Relaxed point defects in TiV2C2 (R-3m)

Each is one defect in a periodic cell, named by the atoms that it adds and removes. Nearby atoms may have rearranged, and its site needn't be the most stable one. Unless it was free, the lattice is the bulk crystal's, which may come from another functional.

One C vacancy (C31Ti16V32), relaxed in LDA:
79
Lattice="5.8303 -3.3661 -6.8692 0 6.7322 -6.8692 5.8303 3.3661 6.8692" pbc="T T T"
V 5.83 1.682 -11.403
V 4.372 4.208 -11.403
V 7.288 4.208 -11.403
V 5.83 3.366 -9.201
C 5.83 0.012 -8.167
C 4.376 2.526 -8.166
C 7.285 2.526 -8.166
C 2.926 5.043 -8.167
C 5.83 5.045 -8.166
C 8.735 5.043 -8.167
Ti 2.926 1.689 -6.863
Ti 5.83 1.651 -6.903
Ti 8.735 1.689 -6.863
Ti 4.345 4.224 -6.903
Ti 7.316 4.224 -6.903
Ti 5.83 6.72 -6.863
C 5.83 -1.682 -5.573
C 4.381 0.858 -5.563
C 7.279 0.858 -5.563
C 2.933 3.366 -5.563
C 8.727 3.366 -5.563
C 1.458 5.89 -5.573
C 4.382 5.875 -5.563
C 7.278 5.875 -5.563
C 10.202 5.89 -5.573
V 2.907 -0.005 -4.529
V 5.83 0.019 -4.545
V 8.753 -0.005 -4.529
V 1.449 2.52 -4.529
V 4.318 2.493 -4.454
V 7.343 2.493 -4.454
V 10.211 2.52 -4.529
V 2.931 5.04 -4.545
V 8.729 5.04 -4.545
V 5.83 5.112 -4.454
V 4.372 7.583 -4.529
V 7.288 7.583 -4.529
V 4.375 -0.831 -2.35
V 7.285 -0.831 -2.35
V 2.923 1.688 -2.362
V 8.738 1.688 -2.362
V 1.468 4.204 -2.35
V 10.193 4.204 -2.35
V 2.923 6.725 -2.35
V 5.83 6.723 -2.362
V 8.737 6.725 -2.35
V 5.83 1.692 -2.336
V 4.381 4.203 -2.336
V 7.28 4.203 -2.336
C 1.46 0.843 -1.309
C 4.374 0.843 -1.302
C 7.286 0.843 -1.302
C 10.201 0.843 -1.309
C 2.917 3.367 -1.302
C 5.83 3.366 -1.289
C 8.744 3.367 -1.302
C 4.373 5.889 -1.302
C 7.287 5.889 -1.302
C 5.83 8.413 -1.309
Ti 2.914 0.003 -0.004
Ti 8.747 0.003 -0.004
Ti 1.46 2.522 -0.004
Ti 4.371 2.524 0.001
Ti 7.29 2.524 0.001
Ti 10.201 2.522 -0.004
Ti 5.83 5.051 0.001
Ti 4.376 7.573 -0.004
Ti 7.284 7.573 -0.004
C 2.91 1.68 1.296
C 5.83 1.683 1.299
C 8.75 1.68 1.296
C 4.373 4.208 1.299
C 7.288 4.208 1.299
C 5.83 6.738 1.296
V 5.83 3.366 2.336
V 4.368 2.522 4.521
V 7.293 2.522 4.521
V 5.83 5.055 4.521
Ti 5.83 3.366 6.859
